Relaxed crystal structures

InGaS3 (Ama2), relaxed in r2SCAN+rVV10:
{"group": "Ama2", "cell": {"a": 3.766, "b": 20.151, "c": 6.159}, "sites": [["In", "4b", 0.25, 0.1699, 0], ["Ga", "4b", 0.25, 0.3771, 0.0523], ["S", "4b", 0.25, 0.0751, 0.7018], ["S", "4b", 0.25, 0.277, 0.2414], ["S", "4b", 0.25, 0.3919, 0.6929]]}

InGeS3 (R-3), relaxed in r2SCAN+rVV10:
{"group": "R-3", "cell": {"a": 6.301, "c": 19.445}, "sites": [["In", "6c", 0, 0, 0.334], ["Ge", "6c", 0, 0, 0.0602], ["S", "18f", -0.0017, 0.3429, 0.0867]]}

InAlS3 (R3m), relaxed in r2SCAN+rVV10:
{"group": "R3m", "cell": {"a": 3.678, "c": 27.501}, "sites": [["Al", "3a", 0, 0, 0.5197], ["In", "3a", 0, 0, 0.7134], ["S", "3a", 0, 0, 0.002], ["S", "3a", 0, 0, 0.8011], ["S", "3a", 0, 0, 0.2263]]}

YInS3 (R3m), relaxed in r2SCAN+rVV10:
{"group": "R3m", "cell": {"a": 3.994, "c": 27.514}, "sites": [["Y", "3a", 0, 0, 0.5156], ["In", "3a", 0, 0, 0.7024], ["S", "3a", 0, 0, -0.0006], ["S", "3a", 0, 0, 0.7901], ["S", "3a", 0, 0, 0.2296]]}
